Relaxed point defects in PtO2 (P63mc)

Each is one defect in a periodic cell, named by the atoms that it adds and removes. Nearby atoms may have rearranged, and its site needn't be the most stable one. Unless it was free, the lattice is the bulk crystal's, which may come from another functional.

O in place of one Pt atom (O49Pt23, charge -3, atomic moments summing to 0.9 μB), loosely relaxed in r2SCAN+rVV10:
72
Lattice="6.2369 0 -8.2468 -3.1185 5.4013 -8.2468 3.1185 5.4013 8.2468" pbc="T T T"
O 3.124 5.135 -15.55
Pt 3.125 3.647 -12.367
Pt 4.685 6.349 -12.346
O 4.675 2.755 -11.41
O 0.003 5.419 -11.431
O 3.126 5.438 -11.411
O 4.697 8.149 -11.406
O 3.128 3.559 -9.221
O 1.555 6.247 -9.243
O 4.684 6.286 -9.248
Pt 4.688 4.438 -8.267
Pt 1.567 4.461 -8.281
Pt 3.105 7.155 -8.29
O 1.538 2.675 -7.317
O -0.005 5.353 -7.336
O 3.084 5.38 -7.313
O 6.232 5.366 -7.318
O 4.667 8.031 -7.332
O 1.568 8.078 -7.319
O 4.481 2.799 -7.219
O 6.268 1.059 -7.05
O 1.556 4.53 -5.067
O -0.003 7.233 -5.063
O 3.118 7.237 -5.093
O 6.25 7.246 -5.057
O 4.687 9.956 -5.066
O 3.113 1.823 -5.044
O 6.237 1.88 -4.977
O -1.55 4.547 -5.049
O 4.691 4.542 -5.047
Pt 3.121 9.042 -4.15
Pt 1.557 0.935 -4.098
Pt 4.678 0.943 -4.097
Pt 0.005 3.637 -4.106
Pt 3.118 3.636 -4.127
Pt 6.235 3.658 -4.071
Pt 1.563 6.339 -4.141
Pt 4.678 6.349 -4.134
Pt 7.796 6.35 -4.091
O 1.567 2.743 -3.17
O 4.659 2.744 -3.155
O 0.016 5.445 -3.184
O 3.122 5.441 -3.198
O 6.221 5.481 -3.16
O 1.568 8.143 -3.208
O 4.676 8.151 -3.2
O 1.662 0.801 -1.014
O 3.102 3.562 -0.977
O 6.205 3.559 -1.005
O -0.004 3.695 -1.004
O 4.675 6.245 -0.999
O 7.712 6.214 -1.003
O 1.549 6.283 -1.005
O 0.004 8.951 -1.01
O 3.149 8.958 -1.009
Pt 7.78 4.465 -0.077
Pt 1.577 9.859 -0.074
Pt 3.072 1.768 -0.022
Pt 1.538 4.439 -0.024
Pt 4.665 4.463 -0.036
Pt -0.002 7.157 -0.04
Pt 3.126 7.154 -0.046
Pt 6.28 7.168 -0.02
O 3.142 5.379 0.929
O 6.238 5.351 0.909
O 1.564 8.031 0.918
O 1.739 2.795 1.011
O 4.673 4.55 3.178
O 1.543 4.555 3.215
O 3.12 7.234 3.207
Pt 3.116 3.643 4.116
O 3.114 5.425 5.081

Pt in place of one O atom (O47Pt25, charge +1, atomic moments summing to 1 μB), loosely relaxed in r2SCAN+rVV10:
72
Lattice="6.2369 0 -8.2468 -3.1185 5.4013 -8.2468 3.1185 5.4013 8.2468" pbc="T T T"
O 3.114 5.453 -15.604
Pt 3.121 3.609 -12.341
Pt 1.528 6.284 -12.346
O 3.124 5.435 -11.45
O 4.654 8.091 -11.458
O 4.686 2.718 -11.39
O -0.07 5.362 -11.338
O 3.119 3.601 -9.192
O 1.563 6.301 -9.188
O 4.674 6.306 -9.187
Pt 4.681 4.514 -8.264
Pt 0.008 7.189 -8.266
Pt 1.565 4.495 -8.243
Pt 3.116 7.201 -8.239
Pt 6.235 7.21 -8.242
O 4.723 2.673 -7.357
O 1.571 2.7 -7.291
O -0.001 5.397 -7.31
O 3.125 5.394 -7.301
O 6.236 5.403 -7.309
O 1.547 8.095 -7.302
O 4.674 8.11 -7.3
Pt 6.237 1.801 -5.723
O 3.09 1.786 -5.03
O -1.528 4.483 -5.032
O 1.576 4.498 -5.03
O 4.677 4.539 -5.03
O 0.036 7.188 -5.028
O 3.118 7.205 -5.039
O 6.237 7.217 -5.033
O 4.649 9.883 -5.026
Pt 1.547 0.889 -4.082
Pt 0.022 3.595 -4.085
Pt 3.128 3.602 -4.095
Pt 6.239 3.642 -4.106
Pt -1.522 6.284 -4.105
Pt 1.578 6.292 -4.077
Pt 4.682 6.325 -4.08
Pt 7.795 6.323 -4.086
Pt -0.003 9 -4.096
Pt 3.103 8.995 -4.074
O 4.708 2.69 -3.205
O 1.576 2.692 -3.143
O 0.078 5.361 -3.094
O 3.139 5.398 -3.137
O 6.238 5.49 -3.098
O 1.546 8.095 -3.137
O 4.68 8.121 -3.135
O 1.594 0.876 -1.006
O 0 3.644 -1.007
O 7.755 6.281 -1.006
O 3.117 3.598 -0.947
O 6.232 3.596 -0.94
O 1.567 6.31 -0.927
O 4.664 6.306 -0.928
O -0.004 9.004 -0.945
O 3.117 8.99 -0.927
Pt -0.002 1.8 -0.195
Pt 1.555 4.513 -0.016
Pt 4.667 4.496 0.004
Pt 7.779 4.498 -0.016
Pt 3.116 7.201 0.028
Pt 6.224 7.192 -0.014
Pt 1.569 9.897 -0.014
O 1.512 2.672 0.888
O 6.229 5.398 0.938
O 3.108 5.387 0.955
O 1.549 8.113 0.956
O 1.564 4.536 3.215
O 4.669 4.492 3.222
O 3.122 7.2 3.199
O 3.104 5.398 5.101

Pt in place of one O atom (O47Pt25, charge -1, atomic moments summing to 0.9 μB), loosely relaxed in r2SCAN+rVV10:
72
Lattice="6.2369 0 -8.2468 -3.1185 5.4013 -8.2468 3.1185 5.4013 8.2468" pbc="T T T"
O 3.116 5.406 -15.592
Pt 3.123 3.612 -12.352
O 3.125 5.436 -11.462
O 4.655 8.09 -11.469
O 4.685 2.721 -11.391
O -0.076 5.353 -11.333
O 3.129 3.612 -9.2
O 1.561 6.297 -9.203
O 4.666 6.333 -9.197
Pt 1.566 4.493 -8.255
Pt 4.68 4.536 -8.269
Pt 3.104 7.2 -8.243
Pt 6.232 7.214 -8.244
O 4.74 2.685 -7.39
O 1.583 2.698 -7.299
O 0.002 5.388 -7.322
O 3.103 5.404 -7.293
O 6.234 5.418 -7.307
O 1.532 8.089 -7.307
O 4.666 8.093 -7.294
Pt 6.235 1.794 -5.763
O 4.67 4.543 -5.052
O 0.043 7.188 -5.057
O 3.123 7.204 -5.06
O 3.085 1.787 -5.049
O -1.521 4.473 -5.046
O 1.571 4.494 -5.038
O 6.239 7.213 -5.039
O 4.651 9.874 -5.046
Pt 4.649 0.88 -4.131
Pt 0.023 3.597 -4.083
Pt 3.131 3.597 -4.107
Pt 6.239 3.641 -4.139
Pt -1.522 6.284 -4.138
Pt 1.577 6.291 -4.092
Pt 4.683 6.322 -4.089
Pt 7.794 6.321 -4.089
Pt -0.005 8.998 -4.114
Pt 3.105 8.996 -4.086
O 4.71 2.687 -3.217
O 1.582 2.688 -3.144
O 0.092 5.364 -3.088
O 3.139 5.397 -3.147
O 6.236 5.504 -3.087
O 1.546 8.092 -3.15
O 4.681 8.122 -3.145
O 1.603 0.837 -1.025
O 3.106 3.603 -0.955
O 6.216 3.582 -0.957
O -0.006 3.73 -1.031
O 7.753 6.252 -1.022
O 1.571 6.33 -0.933
O 4.661 6.302 -0.941
O -0.006 8.997 -0.948
O 3.132 8.973 -0.945
Pt -0.001 1.804 -0.265
Pt 3.112 1.781 -0.035
Pt 1.55 4.53 -0.023
Pt 4.662 4.493 -0.007
Pt 7.776 4.486 -0.016
Pt 3.125 7.199 0.026
Pt 6.238 7.191 -0.03
Pt 1.57 9.881 -0.015
O 1.495 2.679 0.848
O 6.225 5.393 0.925
O 3.121 5.394 0.962
O 1.553 8.094 0.965
O 1.568 4.543 3.192
O 4.675 4.495 3.206
O 3.124 7.203 3.193
Pt 4.67 6.288 4.159
O 3.105 5.393 5.095
